Relaxed crystal structures

ScNbN2 (I41/amd), relaxed in r2SCAN:
{"group": "I4_1/amd", "origin": 1, "cell": {"a": 4.423, "c": 8.878}, "sites": [["Sc", "4a", 0, 0, 0], ["Nb", "4b", 0, 0, 0.5], ["N", "8e", 0, 0, 0.247]]}

ScNb3N3 (Pm-3m), relaxed in r2SCAN:
{"group": "Pm-3m", "cell": {"a": 4.383}, "sites": [["Sc", "1a", 0, 0, 0], ["Nb", "3c", 0, 0.5, 0.5], ["N", "3d", 0.5, 0, 0]]}

Sc3NbN4 (Pm-3m), relaxed in r2SCAN:
{"group": "Pm-3m", "cell": {"a": 4.453}, "sites": [["Nb", "1a", 0, 0, 0], ["Sc", "3c", 0, 0.5, 0.5], ["N", "1b", 0.5, 0.5, 0.5], ["N", "3d", 0.5, 0, 0]]}

Sc3MoN4 (Pm-3m), relaxed in r2SCAN:
{"group": "Pm-3m", "cell": {"a": 4.445}, "sites": [["Mo", "1a", 0, 0, 0], ["Sc", "3c", 0, 0.5, 0.5], ["N", "1b", 0.5, 0.5, 0.5], ["N", "3d", 0.5, 0, 0]]}

ScTi4N5 (I4/mmm), relaxed in r2SCAN:
{"group": "I4/mmm", "cell": {"a": 3.031, "c": 21.382}, "sites": [["Sc", "2a", 0, 0, 0], ["Ti", "4e", 0, 0, 0.201], ["Ti", "4e", 0, 0, 0.3975], ["N", "2b", 0, 0, 0.5], ["N", "4e", 0, 0, 0.1029], ["N", "4e", 0, 0, 0.2997]]}

ScNbN2 (R-3m), relaxed in PBEsol:
{"group": "R-3m", "cell": {"a": 3.094, "c": 15.436}, "sites": [["Sc", "3a", 0, 0, 0], ["Nb", "3b", 0, 0, 0.5], ["N", "6c", 0, 0, 0.2495]]}

ScNbN2 (C2/m), no spin, relaxed in r2SCAN:
{"group": "C2/m", "cell": {"a": 10.565, "b": 3.098, "c": 5.405, "beta": 99.26}, "sites": [["Sc", "2a", 0, 0, 0], ["Sc", "2d", 0, 0.5, 0.5], ["Nb", "4i", 0.2502, 0, 0.77], ["N", "4i", 0.1302, 0, 0.3778], ["N", "4i", 0.3805, 0, 0.1327]]}

ScNbN2 (P21/m), no spin, relaxed in r2SCAN:
{"group": "P2_1/m", "cell": {"a": 5.403, "b": 3.099, "c": 5.55, "beta": 109.78}, "sites": [["Nb", "2e", 0.2266, 0.25, 0.0009], ["Sc", "2e", 0.7469, 0.25, 0.4927], ["N", "2e", 1.0004, 0.25, 0.262], ["N", "2e", 0.5052, 0.25, 0.7604]]}

ScNbN2 (P21/m), relaxed in r2SCAN:
{"group": "P2_1/m", "cell": {"a": 5.403, "b": 3.099, "c": 5.55, "beta": 109.78}, "sites": [["Nb", "2e", 0.2265, 0.25, 0.0009], ["Sc", "2e", 0.7469, 0.25, 0.4927], ["N", "2e", 0.0004, 0.25, 0.262], ["N", "2e", 0.5052, 0.25, 0.7604]]}

ScTi4N5 (R-3m), relaxed in r2SCAN:
{"group": "R-3m", "cell": {"a": 3.027, "c": 37.045}, "sites": [["Sc", "3a", 0, 0, 0], ["Ti", "6c", 0, 0, 0.1997], ["Ti", "6c", 0, 0, 0.4022], ["N", "3b", 0, 0, 0.5], ["N", "6c", 0, 0, 0.1013], ["N", "6c", 0, 0, 0.2973]]}
